Relaxed crystal structures

CaLa4N4 (I4/m), relaxed in PBEsol:
{"group": "I4/m", "cell": {"a": 8.194, "c": 5.276}, "sites": [["Ca", "2a", 0, 0, 0], ["La", "8h", 0.1862, 0.3876, 0], ["N", "8h", 0.0944, 0.6994, 0]]}

Hf4VN4 (I4/m), relaxed in r2SCAN:
{"group": "I4/m", "cell": {"a": 6.986, "c": 4.528}, "sites": [["Hf", "8h", 0.1977, 0.3941, 0], ["V", "2a", 0, 0, 0], ["N", "8h", 0.0981, 0.7003, 0]]}
